Relaxed point defects in Si2ON2 (Cmc21)

Each is one defect in a periodic cell, named by the atoms that it adds and removes. Nearby atoms may have rearranged, and its site needn't be the most stable one. Unless it was free, the lattice is the bulk crystal's, which may come from another functional.

One interstitial Al atom (AlN32O16Si32, charge +3), loosely relaxed in HSE06:
81
Lattice="8.8849 -5.5014 0 -8.8849 -5.5014 0 0 -5.5014 -9.7122" pbc="T T T"
Si -7.296 -10.16 -9.678
Si 7.283 -10.159 -9.676
O -4.447 -12.594 -9.459
O 4.433 -12.593 -9.458
O -0.007 -9.853 -9.495
O -0.006 -15.28 -9.045
N -2.518 -14.396 -8.959
N 2.505 -14.398 -8.961
N -6.942 -11.681 -8.971
N -1.938 -11.681 -8.971
N 1.922 -11.682 -8.972
N 6.927 -11.68 -8.971
N -2.487 -8.925 -8.956
N 2.473 -8.926 -8.957
Si -1.607 -11.889 -7.314
Si 1.591 -11.89 -7.315
Si -2.811 -9.112 -7.289
Si 2.796 -9.113 -7.29
Si -5.903 -9.039 -7.326
Si 5.887 -9.039 -7.326
Si -1.585 -6.362 -7.324
Si 1.571 -6.363 -7.324
O -0.008 -12.665 -7.14
Al -0.007 -14.718 -7.042
O -4.392 -9.475 -7.012
O 4.376 -9.477 -7.014
O -0.007 -6.564 -7.04
N -7.101 -10.187 -6.646
N 7.087 -10.186 -6.645
N -2.558 -13.079 -6.522
N 2.541 -13.08 -6.521
N -1.837 -10.361 -6.55
N 1.822 -10.362 -6.55
N -2.482 -7.572 -6.535
N 2.468 -7.573 -6.535
O -0.007 -4.125 -5.013
Si -2.833 -7.427 -4.854
Si 2.819 -7.428 -4.854
Si -1.624 -4.623 -4.859
Si 1.61 -4.623 -4.86
Si -1.563 -10.194 -4.842
Si 1.547 -10.195 -4.843
Si -5.966 -7.394 -4.833
Si 5.952 -7.394 -4.833
O -0.008 -9.896 -4.558
O -4.397 -7.081 -4.618
O 4.383 -7.082 -4.616
N -1.889 -6.144 -4.15
N 1.874 -6.145 -4.151
N -1.986 -11.681 -4.085
N 1.97 -11.682 -4.085
N -6.358 -8.922 -4.106
N -2.465 -8.928 -4.11
N 2.45 -8.929 -4.11
N 6.345 -8.921 -4.106
Si -2.833 -9.075 -2.431
Si 2.818 -9.075 -2.432
Si -7.33 -6.338 -2.416
Si -1.575 -6.3 -2.441
Si 1.56 -6.3 -2.442
Si 7.314 -6.337 -2.416
Si -2.929 -3.575 -2.418
Si 2.914 -3.575 -2.418
O -0.008 -12.203 -2.203
O -4.401 -9.412 -2.188
O 4.386 -9.414 -2.19
O -0.008 -6.604 -2.202
N -6.369 -7.562 -1.681
N -2.491 -7.551 -1.7
N 2.476 -7.551 -1.701
N 6.353 -7.562 -1.681
N -1.979 -4.807 -1.687
N 1.964 -4.807 -1.688
N -1.853 -10.289 -1.646
N 1.839 -10.29 -1.647
Si -2.887 -7.387 -0.042
Si 2.872 -7.387 -0.042
Si -1.574 -4.659 -0.022
Si 1.559 -4.659 -0.022
Si -2.891 -1.928 -0.014
Si 2.877 -1.929 -0.014

One interstitial Al atom (AlN32O16Si32, charge +2, atomic moments summing to 0.5 μB), loosely relaxed in HSE06:
81
Lattice="8.8849 -5.5014 0 -8.8849 -5.5014 0 0 -5.5014 -9.7122" pbc="T T T"
O -4.419 -12.644 -9.473
O 4.393 -12.646 -9.471
O -0.013 -9.824 -9.509
O -0.014 -15.458 -9.202
N -2.448 -14.423 -8.959
N 2.42 -14.423 -8.96
N -6.894 -11.71 -8.97
N -1.94 -11.674 -8.966
N 1.913 -11.674 -8.966
N 6.866 -11.709 -8.971
N -2.528 -8.946 -8.96
N 2.502 -8.946 -8.96
Al -0.014 -14.839 -7.28
Si -1.594 -11.793 -7.292
Si 1.567 -11.793 -7.292
Si -2.915 -9.097 -7.294
Si 2.888 -9.097 -7.295
Si -6.02 -9.042 -7.312
Si 5.993 -9.043 -7.312
Si -1.607 -6.411 -7.328
Si 1.579 -6.411 -7.327
O -0.014 -6.67 -7.12
O -0.014 -12.046 -7.004
O -4.494 -9.445 -7.042
O 4.466 -9.445 -7.041
N -7.136 -10.269 -6.617
N 7.108 -10.268 -6.617
N -2.486 -13.071 -6.534
N 2.459 -13.071 -6.534
N -2.004 -10.317 -6.523
N 1.977 -10.317 -6.523
N -2.548 -7.575 -6.535
N 2.52 -7.575 -6.534
Si -1.584 -10.18 -4.861
Si 1.557 -10.181 -4.861
Si -6.028 -7.415 -4.857
Si -2.891 -7.443 -4.851
Si 2.864 -7.442 -4.851
Si 6.002 -7.415 -4.857
Si -1.598 -4.674 -4.834
Si 1.572 -4.673 -4.834
O -0.013 -4.309 -4.701
O -0.013 -9.863 -4.647
O -4.457 -7.109 -4.628
O 4.43 -7.109 -4.628
N -1.959 -11.687 -4.1
N 1.932 -11.687 -4.1
N -6.379 -8.945 -4.122
N -2.49 -8.934 -4.1
N 2.463 -8.934 -4.101
N 6.353 -8.945 -4.122
N -1.963 -6.181 -4.131
N 1.936 -6.181 -4.131
Si -2.854 -9.084 -2.432
Si 2.827 -9.084 -2.433
Si -7.334 -6.358 -2.435
Si 7.306 -6.358 -2.435
Si -1.587 -6.322 -2.444
Si 1.56 -6.323 -2.444
Si -2.921 -3.592 -2.439
Si 2.893 -3.592 -2.439
O -0.014 -12.197 -2.179
O -4.422 -9.416 -2.19
O 4.395 -9.417 -2.191
O -0.014 -6.62 -2.231
N -1.901 -10.324 -1.673
N 1.873 -10.324 -1.674
N -6.376 -7.58 -1.691
N -2.477 -7.578 -1.684
N 2.451 -7.578 -1.684
N 6.348 -7.581 -1.691
N -1.983 -4.824 -1.69
N 1.957 -4.824 -1.69
Si -2.847 -7.409 -0.022
Si 2.82 -7.409 -0.022
Si -7.284 -4.722 -0.007
Si -1.582 -4.663 -0.023
Si 1.555 -4.663 -0.023
Si 7.257 -4.721 -0.006
Si -2.929 -1.959 -0.027
Si 2.902 -1.958 -0.027

One interstitial Al atom (AlN32O16Si32, charge +1), relaxed in HSE06:
81
Lattice="8.8849 -5.5014 0 -8.8849 -5.5014 0 0 -5.5014 -9.7122" pbc="T T T"
O -0.016 -15.456 -9.462
O -4.43 -12.656 -9.474
O 4.406 -12.663 -9.471
O -0.013 -9.856 -9.494
N -2.455 -14.454 -8.957
N 2.421 -14.45 -8.956
N -6.906 -11.71 -8.964
N -1.938 -11.698 -8.952
N 1.915 -11.695 -8.952
N 6.879 -11.714 -8.963
N -2.506 -8.954 -8.958
N 2.482 -8.952 -8.96
Al -0.011 -14.371 -7.577
Si -1.606 -11.784 -7.27
Si 1.581 -11.781 -7.271
Si -6.022 -9.077 -7.292
Si -2.895 -9.078 -7.291
Si 2.867 -9.073 -7.292
Si 5.993 -9.08 -7.291
Si -1.606 -6.361 -7.3
Si 1.578 -6.359 -7.301
O -4.468 -9.382 -7.071
O 4.439 -9.38 -7.065
O -0.014 -6.612 -7.101
O -0.012 -11.882 -6.94
N -2.472 -13.085 -6.532
N 2.447 -13.082 -6.532
N -6.947 -10.336 -6.543
N -2.042 -10.322 -6.506
N 2.013 -10.317 -6.508
N 6.915 -10.339 -6.541
N -2.504 -7.584 -6.526
N 2.478 -7.58 -6.526
Si -1.589 -10.181 -4.858
Si 1.563 -10.178 -4.859
Si -6.038 -7.433 -4.857
Si -2.888 -7.443 -4.856
Si 2.861 -7.439 -4.855
Si 6.011 -7.435 -4.858
Si 1.57 -4.695 -4.851
Si -1.599 -4.698 -4.85
O -0.014 -9.858 -4.654
O -0.014 -4.382 -4.671
O -4.463 -7.129 -4.639
O 4.437 -7.128 -4.639
N -1.956 -11.696 -4.108
N 1.931 -11.692 -4.108
N -6.415 -8.943 -4.106
N -2.498 -8.939 -4.096
N 2.47 -8.935 -4.096
N 6.385 -8.946 -4.105
N -1.976 -6.196 -4.103
N 1.95 -6.191 -4.101
Si -2.882 -9.089 -2.437
Si 2.854 -9.087 -2.437
Si -7.325 -6.359 -2.444
Si 7.299 -6.36 -2.443
Si -1.587 -6.344 -2.434
Si 1.56 -6.342 -2.433
Si -2.889 -3.6 -2.435
Si 2.86 -3.595 -2.436
O -0.013 -12.161 -2.187
O -4.452 -9.405 -2.196
O 4.423 -9.408 -2.195
O -0.013 -6.65 -2.206
N -1.971 -10.35 -1.692
N 1.941 -10.347 -1.692
N -6.399 -7.59 -1.679
N -2.483 -7.596 -1.668
N 2.459 -7.593 -1.668
N 6.374 -7.595 -1.681
N -1.975 -4.843 -1.676
N 1.948 -4.84 -1.677
Si -2.855 -7.436 -0.006
Si 2.83 -7.434 -0.005
Si -7.283 -4.738 -0.038
Si -1.582 -4.684 -0.012
Si 1.556 -4.682 -0.012
Si 7.252 -4.741 -0.038
Si -2.907 -1.963 -0.016
Si 2.882 -1.959 -0.014

One interstitial Al atom (AlN32O16Si32, atomic moments summing to 0.4 μB), relaxed in HSE06:
81
Lattice="8.8849 -5.5014 0 -8.8849 -5.5014 0 0 -5.5014 -9.7122" pbc="T T T"
Si -1.587 -10.199 -9.706
O -0.01 -15.367 -9.468
O -4.464 -12.606 -9.497
O 4.439 -12.614 -9.499
O -0.01 -9.887 -9.489
N -2.577 -14.485 -9.015
N 2.552 -14.487 -9.021
N -6.957 -11.716 -8.966
N -1.961 -11.712 -8.951
N 1.942 -11.708 -8.966
N 6.928 -11.713 -8.961
N -2.501 -8.951 -8.952
N 2.48 -8.952 -8.959
Al -0.005 -14.034 -7.802
Si -1.616 -11.855 -7.257
Si 1.57 -11.886 -7.278
Si -6.051 -9.062 -7.304
Si -2.914 -9.096 -7.283
Si 2.882 -9.105 -7.288
Si 6.03 -9.064 -7.297
Si -1.602 -6.353 -7.281
Si 1.566 -6.355 -7.287
O -4.482 -9.407 -7.08
O 4.454 -9.394 -7.075
O -0.018 -6.638 -7.059
O -0.025 -11.856 -6.824
N 2.591 -13.05 -6.503
N -2.608 -13.048 -6.502
N 2.009 -10.359 -6.537
N 6.891 -10.351 -6.522
N -6.941 -10.34 -6.54
N -2.046 -10.342 -6.52
N -2.515 -7.59 -6.522
N 2.479 -7.593 -6.53
Si -1.59 -10.204 -4.878
Si 1.563 -10.212 -4.892
Si 2.824 -7.447 -4.852
Si -1.592 -4.682 -4.856
Si 1.561 -4.681 -4.863
Si -5.973 -7.435 -4.835
Si -2.852 -7.443 -4.842
Si 5.949 -7.434 -4.832
O -0.013 -9.901 -4.652
O -0.015 -4.334 -4.661
O -4.411 -7.131 -4.527
O 4.384 -7.132 -4.541
N -1.99 -11.7 -4.101
N 1.96 -11.704 -4.108
N -6.395 -8.951 -4.104
N 2.444 -8.953 -4.108
N -2.467 -8.947 -4.095
N 6.372 -8.947 -4.097
N -1.928 -6.193 -4.101
N 1.901 -6.194 -4.11
Si 2.848 -9.097 -2.451
Si -7.324 -6.362 -2.454
Si -2.872 -9.095 -2.44
Si 7.297 -6.361 -2.448
Si -1.581 -6.342 -2.426
Si 1.557 -6.341 -2.433
Si -2.889 -3.603 -2.429
Si 2.865 -3.602 -2.435
O -0.013 -12.17 -2.216
O -4.444 -9.412 -2.202
O 4.419 -9.413 -2.204
O -0.012 -6.652 -2.165
N -1.957 -10.353 -1.689
N 1.932 -10.353 -1.698
N -6.413 -7.599 -1.679
N -2.494 -7.591 -1.679
N 2.473 -7.593 -1.69
N 6.39 -7.601 -1.674
N -1.977 -4.845 -1.665
N 1.95 -4.843 -1.676
Si -2.896 -7.439 -0.018
Si 2.87 -7.44 -0.027
Si -7.273 -4.723 -0.036
Si 1.567 -4.697 -0.002
Si 7.25 -4.72 -0.028
Si -2.878 -1.956 -0.007
Si 2.854 -1.956 -0.012

One interstitial Al atom (AlN32O16Si32, charge -1), relaxed in HSE06:
81
Lattice="8.8849 -5.5014 0 -8.8849 -5.5014 0 0 -5.5014 -9.7122" pbc="T T T"
Si -7.298 -10.223 -9.71
Si 7.29 -10.222 -9.709
O -4.41 -12.635 -9.495
O 4.402 -12.634 -9.492
O -0.004 -9.847 -9.536
O -0.004 -15.687 -9.419
Al -0.002 -12.87 -9.203
N -2.485 -14.452 -8.963
N 2.475 -14.452 -8.965
N -1.902 -11.689 -8.958
N 1.893 -11.69 -8.962
N -2.518 -8.95 -8.96
N 2.511 -8.951 -8.961
N -6.847 -11.699 -8.943
N 6.839 -11.699 -8.943
Si -6.041 -9.059 -7.284
Si -2.861 -9.117 -7.278
Si 2.851 -9.119 -7.279
Si 6.03 -9.06 -7.284
Si -1.591 -6.344 -7.297
Si 1.582 -6.344 -7.298
Si -1.229 -11.871 -7.144
Si 1.215 -11.873 -7.143
O -0.004 -6.647 -7.111
O -4.457 -9.357 -7.043
O 4.446 -9.359 -7.043
N -2.388 -13.082 -6.545
N 2.377 -13.081 -6.545
N -6.929 -10.338 -6.541
N -1.899 -10.326 -6.546
N 1.887 -10.328 -6.547
N 6.92 -10.338 -6.539
N -2.475 -7.598 -6.536
N 2.466 -7.599 -6.536
O -0.008 -11.979 -5.942
Si -1.536 -10.182 -4.867
Si 1.526 -10.182 -4.868
Si -6.066 -7.42 -4.892
Si -2.893 -7.447 -4.881
Si 2.884 -7.449 -4.881
Si 6.057 -7.421 -4.891
Si -1.587 -4.685 -4.873
Si 1.58 -4.685 -4.874
O -4.475 -7.152 -4.7
O 4.466 -7.156 -4.699
O -0.003 -4.43 -4.637
O -0.005 -9.753 -4.498
N -2.011 -11.652 -4.075
N 2 -11.653 -4.076
N -6.428 -8.923 -4.104
N -2.498 -8.94 -4.115
N 2.487 -8.94 -4.116
N 6.422 -8.923 -4.103
N -2.02 -6.175 -4.116
N 2.013 -6.175 -4.117
Si -1.6 -6.32 -2.462
Si 1.592 -6.32 -2.463
Si -2.862 -9.082 -2.448
Si 2.853 -9.083 -2.449
Si -7.309 -6.329 -2.434
Si 7.299 -6.329 -2.434
Si -2.875 -3.573 -2.444
Si 2.866 -3.573 -2.445
O -0.004 -6.571 -2.327
O -0.005 -12.151 -2.221
O -4.442 -9.383 -2.214
O 4.433 -9.384 -2.217
N -1.958 -10.326 -1.667
N 1.948 -10.326 -1.668
N -6.397 -7.578 -1.668
N -2.486 -7.574 -1.69
N 2.479 -7.574 -1.691
N 6.387 -7.578 -1.667
N -1.981 -4.827 -1.679
N 1.972 -4.826 -1.681
Si -2.835 -7.428 -0.005
Si 2.828 -7.428 -0.006
Si -1.593 -4.673 -0.008
Si 1.584 -4.673 -0.01
Si -2.91 -1.946 -0.002
Si 2.902 -1.946 -0.003

One interstitial Al atom (AlN32O16Si32, charge -2, atomic moments summing to 0.3 μB), loosely relaxed in HSE06:
81
Lattice="8.8849 -5.5014 0 -8.8849 -5.5014 0 0 -5.5014 -9.7122" pbc="T T T"
Si -7.298 -10.22 -9.707
Si 7.289 -10.219 -9.706
Si -2.91 -7.462 -9.706
Si 2.901 -7.462 -9.707
O -0.004 -9.781 -9.608
O -4.41 -12.657 -9.506
O 4.401 -12.657 -9.503
O -0.004 -15.744 -9.403
Al -0.004 -12.965 -9.187
N -2.484 -14.451 -8.967
N 2.476 -14.452 -8.968
N -1.911 -11.693 -8.951
N 1.901 -11.693 -8.952
N -2.511 -8.961 -8.954
N 2.503 -8.961 -8.955
N -6.833 -11.699 -8.942
N 6.824 -11.698 -8.943
Si -2.867 -9.121 -7.27
Si 2.858 -9.122 -7.271
Si -6.06 -9.031 -7.28
Si 6.051 -9.031 -7.28
Si -1.595 -6.34 -7.299
Si 1.585 -6.341 -7.299
Si -1.156 -11.841 -7.166
Si 1.146 -11.842 -7.165
O -0.005 -6.645 -7.118
O -4.472 -9.334 -7.048
O 4.462 -9.335 -7.048
N -2.374 -13.059 -6.546
N 2.364 -13.059 -6.546
N -6.93 -10.334 -6.542
N -1.929 -10.322 -6.522
N 1.92 -10.324 -6.522
N 6.922 -10.333 -6.541
N -2.48 -7.591 -6.535
N 2.47 -7.593 -6.534
O -0.006 -11.987 -5.874
Si -1.532 -10.19 -4.867
Si 1.522 -10.191 -4.867
Si 2.891 -7.45 -4.88
Si -6.08 -7.412 -4.903
Si -2.899 -7.449 -4.88
Si 6.071 -7.412 -4.903
Si -1.59 -4.683 -4.875
Si 1.582 -4.683 -4.876
O -4.482 -7.167 -4.699
O 4.473 -7.169 -4.699
O -0.004 -4.449 -4.637
O -0.005 -9.75 -4.484
N -2.025 -11.645 -4.057
N 2.015 -11.647 -4.058
N -6.439 -8.915 -4.102
N -2.49 -8.935 -4.111
N 2.48 -8.937 -4.112
N 6.431 -8.914 -4.101
N -2.045 -6.165 -4.118
N 2.036 -6.166 -4.118
Si -2.865 -9.079 -2.45
Si 2.856 -9.08 -2.451
Si -1.6 -6.324 -2.466
Si 1.592 -6.325 -2.467
O -0.004 -6.572 -2.415
Si -7.307 -6.329 -2.427
Si 7.296 -6.329 -2.427
Si -2.867 -3.579 -2.444
Si 2.858 -3.579 -2.444
O -0.005 -12.144 -2.217
O -4.447 -9.387 -2.225
O 4.438 -9.388 -2.226
N -1.963 -10.325 -1.662
N 1.954 -10.326 -1.663
N -6.404 -7.586 -1.66
N -2.504 -7.57 -1.702
N 2.496 -7.571 -1.702
N 6.394 -7.585 -1.66
N -1.984 -4.836 -1.677
N 1.976 -4.836 -1.679
Si -2.825 -7.423 -0.009
Si 2.816 -7.423 -0.009
Si -1.576 -4.69 -0.001
Si 1.568 -4.691 -0.002

One interstitial Al atom (AlN32O16Si32, charge -3), loosely relaxed in HSE06:
81
Lattice="8.8849 -5.5014 0 -8.8849 -5.5014 0 0 -5.5014 -9.7122" pbc="T T T"
Si -1.603 -10.195 -9.684
Si 1.578 -10.191 -9.684
Si -7.432 -10.071 -9.565
Si 7.446 -10.086 -9.561
O -4.497 -12.473 -9.53
O 4.49 -12.445 -9.546
O -0.013 -9.878 -9.467
N -6.086 -8.971 -9.109
N 6.103 -8.981 -9.089
N -7.005 -11.73 -8.972
N -1.968 -11.716 -8.952
N 1.955 -11.71 -8.95
N 7.001 -11.742 -8.978
N -2.55 -8.957 -8.953
N 2.518 -8.95 -8.948
Al -0.002 -14.595 -7.875
Si -6.18 -9.073 -7.371
Si 6.139 -9.075 -7.354
Si -1.579 -11.844 -7.275
Si 1.565 -11.836 -7.274
Si -2.969 -9.073 -7.271
Si 2.939 -9.07 -7.269
Si -1.549 -6.305 -7.305
Si 1.538 -6.304 -7.299
O -4.541 -9.281 -7.028
O 4.51 -9.287 -7.031
O -0.007 -11.703 -6.904
O -0.006 -6.681 -6.911
N -2.489 -13.068 -6.496
N 2.46 -13.067 -6.497
N -2.105 -10.351 -6.514
N 2.084 -10.347 -6.51
N -2.474 -7.59 -6.525
N 2.46 -7.586 -6.521
N -6.778 -10.424 -6.425
N 6.759 -10.425 -6.43
Si -1.603 -10.195 -4.877
Si 1.585 -10.193 -4.872
Si -2.859 -7.455 -4.857
Si 2.842 -7.45 -4.852
Si -6.025 -7.443 -4.846
Si 6.007 -7.441 -4.842
Si -1.612 -4.72 -4.838
Si 1.593 -4.717 -4.835
O -0.009 -9.891 -4.702
O -0.01 -4.431 -4.675
O -4.441 -7.166 -4.596
O 4.424 -7.162 -4.586
N -1.975 -11.688 -4.079
N 1.964 -11.686 -4.079
N -6.449 -8.935 -4.072
N -2.468 -8.947 -4.069
N 2.451 -8.943 -4.068
N 6.43 -8.938 -4.076
N -1.965 -6.212 -4.059
N 1.945 -6.209 -4.056
Si -2.867 -9.125 -2.386
Si 2.855 -9.117 -2.387
Si -1.591 -6.357 -2.399
Si 1.57 -6.352 -2.398
Si -7.301 -6.297 -2.392
Si 7.294 -6.299 -2.392
Si -2.852 -3.586 -2.418
Si 2.839 -3.585 -2.416
O -0.003 -12.106 -2.209
O -4.471 -9.384 -2.236
O 4.457 -9.374 -2.238
O -0.01 -6.635 -2.17
N -6.445 -7.606 -1.661
N -2.527 -7.579 -1.677
N 2.512 -7.57 -1.679
N 6.44 -7.61 -1.663
N -2.04 -10.375 -1.6
N 2.038 -10.374 -1.604
N -1.965 -4.846 -1.648
N 1.943 -4.84 -1.648
O 0.004 -9.393 -0.499
Si -2.951 -7.435 -0.016
Si 2.947 -7.42 -0.023
Si -2.851 -1.917 -0.006
Si 2.836 -1.914 -0.002
